Relaxed structures: amorphous In17Sb12Te63Se8

A learned potential made each cell by melting and quenching, and DFT then relaxed it at 0 K.

A cell of the glass, with its volume free (In16Sb12Se8Te62), relaxed in r2SCAN+rVV10:
98
Lattice="15.1226 0 0 0 15.1226 0 0 0 15.1226" pbc="T T T"
Sb 2.032 11.13 0.113
Te 9.729 4.229 0.246
Te 3.099 4.859 0.22
Te 14.529 3.895 0.324
Te 7.448 9.938 0.251
In 9.502 7.957 0.54
Te 2.339 13.922 0.516
Te 9.793 13.181 0.793
In 12.911 1.66 0.91
Te 11.898 9.339 0.861
Te 1.972 7.296 0.978
Se 13.809 14.339 1.038
Sb 5.278 14.77 1.069
Te 5.671 5.55 1.28
Te 7.743 1.253 1.647
Te 14.961 11.477 2.442
Te 4.091 10.912 2.61
Te 8.685 6.321 2.711
Te 15.062 4.295 2.97
Te 2.82 2.591 3.139
Te 12.719 5.882 3.129
Te 11.229 1.945 3.198
Sb 2.336 13.015 3.349
In 10.608 14.265 3.288
Te 14.579 8.868 3.492
In 11.701 9.752 3.605
Te 6.285 12.788 3.68
Te 8.73 10.419 3.777
Te 7.008 8.219 3.977
Te 4.565 15.018 4.073
Se 15.024 0.41 4.166
Te 3.647 6.812 4.181
In 4.666 4.175 4.582
Te 12.019 12.33 4.79
Te 7.353 3.669 4.902
Te 8.381 14.369 5.16
In 13.079 2.048 5.349
In 1.682 2.06 5.646
Se 10.997 8.1 5.666
Sb 12.725 6.051 5.905
Sb 4.676 9.738 5.977
Sb 14.663 13.796 6.107
Se 14.88 3.83 6.199
Te 15.063 8.784 6.234
Te 2.429 11.507 6.342
In 8.841 11.781 6.263
Se 11.048 3.995 6.386
Sb 2.404 6.257 6.671
Se 3.522 3.85 7.041
Te 12.663 0.158 7.398
Sb 3.981 13.578 7.534
In 7.306 3.399 7.645
Te 1.567 0.089 7.735
In 12.523 9.173 7.708
Te 6.327 11.256 7.685
Te 8.503 7.21 8.017
Te 9.221 1.135 8.178
Te 4.232 7.891 8.176
Te 5.212 1.617 8.399
Te 10.626 11.271 8.385
In 11.941 3.987 8.841
Te 14.764 3.247 9.216
Te 11.579 6.784 9.449
Te 14.187 12.616 9.379
Te 1.551 9.153 9.456
Te 7.143 14.939 9.481
Te 0.604 6.012 9.573
Te 7.695 5.213 9.746
In 8.96 9.382 9.789
Te 14.011 9.963 10.257
Te 3.615 12.704 10.259
Te 10.518 2.207 10.437
Te 3.246 1.999 10.816
Te 7.132 11.089 10.996
Sb 1.076 13.688 11.155
Te 13.704 6.629 11.336
Te 3.945 6.138 11.618
Te 9.742 13.953 11.663
Te 14.223 2.342 11.841
Te 10.683 9.214 12.046
In 2.421 8.494 12.094
Te 6.444 6.982 12.455
In 5.245 1.181 12.56
Se 7.424 2.606 12.626
Te 12.262 14.569 12.563
Te 0.233 11.69 12.973
Te 1.515 1.93 13.12
Te 4.099 10.536 13.106
Sb 9.011 11.253 13.099
Te 10.023 6.296 13.453
Te 6.164 13.787 13.468
Te 11.018 2.005 13.935
Te 0.354 7.941 13.945
In 8.574 0.279 14.084
Sb 5.255 8.348 14.641
Sb 12.402 12.709 14.765
Se 4.309 1.88 14.98
In 6.862 3.341 15.09

A cell of the glass, with its volume free (In18Sb12Se8Te64), relaxed in r2SCAN+rVV10:
102
Lattice="15.2383 0 0 0 15.2383 0 0 0 15.2383" pbc="T T T"
Te 0.816 2.043 0.264
In 6.354 3.971 0.306
Te 5.702 13.697 0.272
Te 12.511 0.121 0.365
Te 1.749 12.071 0.543
In 9.613 14.886 0.51
Sb 3.178 14.66 0.957
Te 3.478 9.507 1.187
Te 9.566 6.938 1.383
Te 11.489 9.221 1.386
Se 4.727 2.095 1.828
Te 2.303 5.78 2.044
Te 8.618 1.83 2.069
Te 10.928 3.683 2.1
Te 13.368 5.545 2.052
Te 13.153 12.551 2.102
Te 9.216 12.687 2.135
Sb 5.421 7.501 2.352
In 14.864 3.227 2.496
Te 7.282 5.198 2.733
Te 12.446 1.506 2.945
Te 7.406 9.372 3.028
Te 15.063 14.279 3.192
Sb 6.147 0.202 3.322
Sb 5.505 11.488 3.287
In 3.345 3.597 3.433
Te 1.927 9.771 3.464
Te 3.521 14.309 3.765
Se 1.216 2.241 4.399
Sb 1.758 7.1 4.519
In 12.203 11.463 4.543
Te 13.878 9.208 4.734
Te 10.601 6.183 4.757
Te 7.366 12.916 4.938
Sb 8.488 2.945 4.999
Te 4.44 7.236 5.517
Se 6.474 1.466 5.631
Te 4.869 4.485 5.632
Te 0.368 13.177 5.623
Te 8.153 7.043 5.744
Te 4.022 10.818 5.659
Se 10.089 10.478 5.85
Se 14.174 5.031 5.953
In 11.672 8.372 6.213
Te 10.84 1.809 6.314
Te 12.914 13.632 6.362
Sb 1.047 3.579 6.689
Te 3.451 1.074 7.202
Te 0.865 9.154 7.25
Te 5.978 12.221 7.308
Sb 11.036 4.543 7.451
Te 8.088 4.711 7.564
Te 14.497 1.627 7.791
In 14.508 6.888 7.819
Te 7.436 9.681 8.164
In 10.151 11.402 8.451
Se 12.058 7.408 8.586
Te 13.056 11.888 8.565
Te 8.906 13.895 8.736
Te 3.914 4.954 8.776
In 1.427 0.111 8.928
Te 2.913 8.48 9.05
In 10.959 0.545 9.188
Te 1.825 12.626 9.381
Te 7.393 2.205 9.527
Sb 4.439 2.269 9.57
Te 8.926 7.646 9.791
In 13.778 3.305 10.074
Te 0.295 5.503 10.093
Te 10.952 3.253 10.221
Te 5.782 10.298 10.481
Te 13.272 14.543 10.486
Te 14.35 9.997 10.899
Te 5.473 14.353 10.861
Te 10.175 9.826 11.009
Te 6.304 6.615 11.194
Te 1.899 1.457 11.376
Te 3.583 5.695 11.459
In 1.908 9.314 11.535
In 6.983 3.918 11.739
Sb 2.939 13.53 11.824
In 14.186 7.338 11.92
Sb 7.949 11.52 11.906
Te 14.331 1.441 12.164
Te 11.816 6.198 12.728
Te 3.83 10.953 12.835
Te 8.943 0.089 13.095
Te 11.322 12.437 13.25
In 6.183 0.223 13.35
Te 4.881 2.743 13.382
Se 1.042 7.727 13.49
In 13.702 11.001 13.506
Te 8.802 4.196 13.907
Sb 8.35 7.075 13.947
Te 0.175 13.271 13.855
Te 11.884 2.322 13.957
Te 0.914 4.387 14.022
Se 7.572 10.21 14.137
In 13.404 4.747 14.531
Te 5.601 6.887 14.753
Te 13.998 8.824 15.229
In 9.835 11.035 15.174

A cell of the glass, with its volume free (In16Sb12Se8Te62), relaxed in r2SCAN+rVV10:
98
Lattice="14.9829 0 0 0 14.9829 0 0 0 14.9829" pbc="T T T"
In 2.043 6.277 0.032
Te 8.045 0.558 0.096
Te 1.983 12.543 0.077
Te 7.663 7.62 0.512
Te 12.755 12.696 0.452
In 10.523 6.619 0.599
In 10.068 13.709 0.812
Te 14.727 9.236 1.199
Te 5.856 5.096 1.429
Te 9.545 3.966 1.556
Sb 12.149 2.793 1.667
In 14.97 13.871 1.674
Te 0.527 1.641 1.805
Sb 11.979 10.247 2.066
Te 9.072 11.373 2.13
Te 2.171 10.411 2.341
Te 4.417 2.886 2.381
In 13.84 6.195 2.521
Te 4.27 14.327 2.59
Te 1.614 5.664 2.71
Te 5.02 11.665 2.85
Te 11.179 0.397 3.041
Se 11.562 7.457 3.056
Sb 4.823 7.108 3.23
Te 12.783 3.976 4.18
Te 7.162 8.414 4.203
In 6.302 2.209 4.279
Se 7.577 14.8 4.255
Te 0.016 13.193 4.4
Sb 13.997 1.201 4.582
Te 1.84 8.575 4.78
In 2.535 14.435 4.844
Te 11.062 12.2 5.1
Te 8.534 3.724 5.305
Te 1.605 2.049 5.525
Te 4.734 5.421 5.51
Sb 5.213 10.405 5.488
In 9.603 1.033 5.574
Te 10.651 9.505 5.889
Te 7.646 11.761 6.099
Te 0.554 6.036 6.32
Se 4.974 1.818 6.587
In 6.319 14.471 6.639
Te 13.666 9.808 6.653
Te 1.448 10.407 6.833
Te 3.926 12.872 6.791
Te 12.175 0.901 6.856
Sb 6.809 6.816 6.903
Te 11.395 6.288 7.139
Sb 12.96 12.662 7.151
In 7.193 2.841 7.694
In 2.855 6.82 7.813
Te 8.834 10.081 7.966
Se 8.299 0.479 8.121
Te 0.445 3.598 8.169
Te 5.047 8.589 8.233
In 13.772 7.455 8.534
Te 2.247 14.675 8.821
Te 3.417 4.294 9.077
Te 10.538 3.607 9.299
Te 6.268 4.971 9.293
Te 11.103 12.664 9.299
Te 10.163 6.477 9.604
Se 1.193 8.098 9.599
Te 6.422 12.346 9.924
Te 12.745 14.909 9.897
Te 0.252 12.376 10.005
Te 14.043 4.851 10.327
Te 0.876 1.528 10.461
Te 12.124 8.456 10.729
In 3.977 13.481 10.79
Te 2.531 11.009 10.922
Sb 1.511 5.988 11.222
Te 9.409 1.959 11.285
Te 6.451 1.885 11.503
Se 8.506 9.017 11.706
In 6.146 10.237 11.754
Te 13.502 10.913 11.789
Te 4.411 7.983 12.034
Sb 7.547 6.772 12.749
Te 13.008 14.426 12.661
Te 4.159 0.36 12.905
Se 10 5.721 12.907
Te 9.886 12.523 12.879
Sb 7.329 13.778 12.871
Te 1.262 14.746 12.868
Te 12.683 2.12 13.232
Te 14.84 7.222 13.316
Se 6.333 3.652 13.371
Te 2.619 3.95 13.492
Sb 0.876 10.076 13.502
In 8.952 3.344 13.807
In 0.398 2.367 14.088
Te 5.942 11.627 14.226
Sb 8.761 10.292 14.41
Te 11.54 9.142 14.465
Te 3.601 8.7 14.66
Te 13.22 5.156 14.893

A cell of the glass, with its volume free (In18Sb12Se8Te64), relaxed in r2SCAN+rVV10:
102
Lattice="15.2908 0 0 0 15.2908 0 0 0 15.2908" pbc="T T T"
Te 5.087 6.306 0.086
In 3.089 8.681 0.182
Te 11.62 15.144 0.177
Te 7.554 7.653 0.294
Te 8.778 0.8 0.412
In 14.628 7.941 0.408
Te 0.593 10.524 0.478
Te 5.347 10.466 0.895
In 0.617 0.769 0.976
Te 8.787 11.275 1.241
Te 11.631 11.227 1.469
Sb 3.379 12.785 1.71
Te 5.788 14.288 1.84
Sb 9.422 5.357 1.905
Te 10.711 7.908 2.282
Te 2.25 4.405 2.351
Te 14.393 2.698 2.477
Te 6.46 3.185 2.523
In 11.886 1.169 2.742
Te 13.282 7.036 2.685
Sb 4.82 5.874 2.968
Te 2.885 8.126 3.151
Te 1.751 14.747 3.168
Te 9.232 15.04 3.226
Sb 4.374 1.308 3.294
Te 7.394 7.179 3.589
Sb 5.39 9.628 3.617
Te 14.324 13.052 3.62
Te 10.843 3.679 3.931
Te 8.228 10.941 3.93
Te 11.955 11.519 4.171
In 8.42 2.31 4.292
Sb 6.458 13.269 4.613
Te 3.904 12.004 4.66
Te 2.548 3.287 4.85
Te 15.103 1.788 5.128
Te 13.02 15.093 5.109
Te 0.809 10.317 5.496
Te 15.154 6.087 5.873
Te 5.199 0.547 6.012
Te 10.711 7.056 5.999
Sb 13.296 8.336 5.955
Te 9.501 14.172 6.005
Te 4.482 6.259 6.239
In 2.09 7.942 6.353
Te 7.883 1.075 6.874
Te 8.101 4.951 7.004
Te 1.448 14.159 7.016
Sb 6.938 7.539 7.059
Te 7.047 11.904 7.183
Te 11.332 1.757 7.439
Te 12.787 12.151 7.743
Te 4.71 10.713 8.011
Sb 0.454 11.743 7.95
Te 1.946 3.668 8.369
In 11.345 6.011 8.487
Te 6.47 3.516 8.791
Te 12.851 3.604 8.844
In 0.185 6.095 8.765
In 11.441 14.522 8.817
Te 13.344 8.195 8.886
Te 3.347 13.197 8.893
Se 2.147 7.883 9.068
In 3.841 5.723 9.198
Te 9.653 9.955 9.309
Se 8.845 14.479 9.667
Te 6.115 7.446 9.809
Te 5.502 0.712 10.276
In 8.061 12.002 10.303
Sb 12.653 11.245 10.602
Te 14.817 1.017 10.65
Te 2.793 0.266 10.813
In 7.484 5.138 10.895
Te 5.316 11.624 10.957
Sb 1.603 2.916 11.113
Te 10.242 5.867 11.147
Se 15.166 11.804 11.261
Se 12.354 13.825 11.274
Te 14.942 5.301 11.481
In 9.593 8.581 11.743
Se 3.908 4.95 11.79
Se 10.944 1.858 12.04
In 9.953 14.718 12.097
In 1.991 6.483 12.588
Se 2.835 8.977 12.67
Sb 6.725 0.623 12.826
Te 13.483 8.008 13.015
Te 7.127 8.789 13.038
In 0.393 9.971 12.962
In 13.432 1.279 13.133
Te 8.926 12.346 13.148
Te 7.053 3.71 13.319
Te 11.458 9.936 13.464
Te 6.031 12.997 13.555
In 9.66 2.948 14.096
Te 3.212 13.927 14.12
Te 4.341 1.167 14.314
Te 1.596 2.835 14.532
Te 14.448 14.336 14.628
Te 14.093 3.619 14.678
Te 11.286 4.967 15.01
Se 1.491 6.437 15.212

A cell of the glass, with its volume free (In16Sb12Se8Te62), relaxed in r2SCAN+rVV10:
98
Lattice="15.0507 0 0 0 15.0507 0 0 0 15.0507" pbc="T T T"
Sb 13.324 8.676 0.015
Sb 7.381 12.144 0.044
Te 8.709 6.79 0.519
Te 8.989 0.371 0.556
Te 12.455 5.948 0.601
Te 11.325 9.787 1.618
Te 5.748 3.649 1.679
Se 1.812 4.546 1.665
Te 2.291 9.276 1.712
Sb 3.968 12.733 1.855
Se 5.458 14.868 1.926
Te 12.764 13.897 2.031
Te 6.962 8.358 2.141
Te 1.766 1.467 2.277
Te 0.175 10.578 2.836
Sb 8.275 3.904 2.864
Sb 10.535 0.061 3.24
Te 1.612 13.764 3.165
Te 13.293 8.528 3.32
Sb 4.715 6.159 3.404
Te 9.097 12.625 3.367
In 4.314 1.949 3.515
Te 14.17 2.411 3.621
In 0.83 4.612 4.134
Se 4.996 11.747 4.071
Se 7.844 1.654 4.234
Te 11.482 3.403 4.224
In 6.678 13.892 4.298
Te 7.282 5.944 4.666
Te 11.251 6.113 4.693
Te 4.371 8.541 5.056
Te 13.212 12.129 5.166
Te 3.457 4.265 5.264
Te 0.49 7.107 5.403
In 3.071 13.036 5.73
Te 10.419 10.576 5.751
Te 4.716 0.416 5.85
Te 12.126 14.643 6.036
Te 1.552 10.52 6.491
In 8.257 1.474 6.825
In 13.113 6.594 6.785
Te 7.934 9.566 6.808
Te 14.436 2.985 6.98
Se 7.756 13.951 6.974
Te 1.982 1.982 7.23
Te 10.886 2.305 7.292
In 10.19 13.067 7.367
Te 8.246 5.416 7.624
Te 4.33 7.424 7.568
In 14.061 10.946 7.601
Te 1.242 14.379 7.695
Te 11.968 8.997 7.839
Te 4.995 12 7.835
Te 6.403 3.355 7.979
Sb 1.717 6.098 8.073
Sb 3.081 9.872 8.889
Te 13.721 4.866 8.969
Te 7.748 10.592 9.389
In 3.447 13.717 9.413
Te 0.644 8.181 9.673
Te 11.054 0.976 9.794
Te 10.704 11.877 9.869
Te 13.486 12.61 9.878
Te 3.627 4.958 10.279
Te 9.423 4.957 10.273
Te 8.476 0.23 10.492
Te 4.596 0.878 10.614
In 7.565 2.835 10.616
Te 0.184 1.322 10.846
Se 2.098 11.924 10.768
Te 6.922 6.878 10.966
Te 9.06 8.728 10.953
Te 4.908 8.93 11.294
In 1.845 3.358 11.821
Sb 14.511 10.687 11.897
Sb 2.752 7.121 12.124
Te 12.398 8.816 12.363
Te 6.159 12.475 12.524
Se 0.336 5.393 12.637
Se 11.906 14.803 12.563
Sb 12.006 2.387 12.65
In 3.462 11.58 13.029
In 14.648 14.938 13.169
Te 6.642 3.188 13.345
Te 10.977 5.62 13.284
Sb 4.881 0.214 13.391
In 6.702 6.091 13.756
Te 3.701 2.87 13.973
Te 1.74 9.479 13.991
Te 9.84 11.239 14.074
Te 2.442 14.059 14.133
Te 14.148 12.295 14.212
Te 9.75 2.929 14.403
Te 4.128 6.537 14.613
In 11.14 13.625 14.825
Te 13.685 1.961 15.009
In 14.915 4.515 15.001
Te 5.951 9.659 14.959

A cell of the glass, with its volume free (In18Sb12Se8Te64), relaxed in r2SCAN+rVV10:
102
Lattice="15.296 0 0 0 15.296 0 0 0 15.296" pbc="T T T"
Sb 13.351 6.252 0.267
Te 5.993 6.511 0.286
In 7.73 11.037 0.425
In 10.85 2.869 0.532
Te 1.095 15.067 0.539
Te 9.394 13.344 0.624
Te 13.926 3.527 0.834
Te 10.592 5.78 1.021
Te 1.552 11.513 1.069
Se 8.095 2.639 1.318
Te 3.326 2.96 1.282
Te 11.913 0.382 1.398
Te 11.535 10.417 1.537
Se 5.404 14.284 1.58
In 7.797 0.08 1.732
Te 1.7 5.93 2.075
Te 14.473 7.049 2.899
In 4.187 0.902 2.959
Te 13.152 12.292 3.063
Te 15.256 0.342 3.188
Te 7.534 10.766 3.346
In 13.397 4.374 3.501
Te 3.242 10.07 3.478
Te 0.388 10.763 3.488
Te 11.548 8.428 3.581
Sb 9.731 12.56 3.556
Te 5.337 7.918 3.787
In 10.952 1.027 3.89
Te 7.811 6.322 3.991
Te 10.684 3.838 4.183
Te 2.08 4.04 4.179
Sb 4.992 4.518 4.276
Te 2.364 14.48 4.298
Te 8.435 15.016 4.448
Te 5.799 1.94 4.982
Sb 9.012 8.88 5.264
In 12.52 10.628 5.306
Te 5.165 13.172 5.342
Te 1.627 6.882 5.94
Te 14.195 3.626 6.121
Te 3.483 11.107 6.221
Sb 14.683 0.409 6.305
Te 11.774 0.193 6.439
Te 10.096 11.501 6.465
Te 10.889 6.811 6.562
Sb 4.806 7.961 6.625
Te 14.907 12.836 6.651
Te 2.451 0.934 6.874
In 8.117 5.802 6.906
In 11.45 3.069 6.968
Te 5.152 5.133 7.084
Te 8.58 2.89 7.252
Se 7.275 8.49 7.389
Te 13.624 9.124 7.488
Te 1.107 9.134 7.559
Te 6.789 13.877 7.59
In 0.697 5.041 7.877
In 13.338 11.914 8.889
Sb 1.662 14.096 8.929
Te 1.796 2.744 9.143
Sb 6.364 11.396 9.073
Te 14.591 0.904 9.244
Te 3.561 11.608 9.257
Te 9.109 15.046 9.538
Se 12.477 14.421 9.565
Te 12.094 3.677 9.724
Sb 11.426 6.427 9.664
Te 10.96 10.409 9.925
Te 8.54 5.98 9.983
Te 14.92 6.619 9.966
Sb 8.857 3.116 10.061
Te 5.994 2.717 10.352
Te 2.848 7.435 10.447
Sb 6.393 15.214 10.583
Te 0.084 12.092 10.916
In 9.579 12.68 11.014
Te 2.984 0.194 11.135
Te 5.38 8.339 11.287
Se 7.07 12.019 11.495
Te 0.069 4.741 12.002
In 13.362 13.786 12.018
Se 11.864 6.979 12.382
Sb 2.688 5.593 12.579
Te 0.74 9.561 12.607
In 11.451 9.926 12.753
Te 3.395 13.298 12.839
Te 13.441 1.087 13.075
Se 11.206 12.715 13.109
Se 10.249 3.059 13.222
Te 7.097 5.467 13.281
Te 7.676 15.204 13.258
In 9.923 5.731 13.543
Te 0.778 1.477 13.626
In 7.56 2.68 14.014
In 4.764 8.566 14.034
Te 4.478 2.378 14.082
In 5.055 14.909 14.346
Te 13.875 9.864 14.407
Te 1.974 7.691 14.459
Te 9.362 9.056 14.503
Te 4.994 11.079 15.148
Te 14.686 12.763 15.063
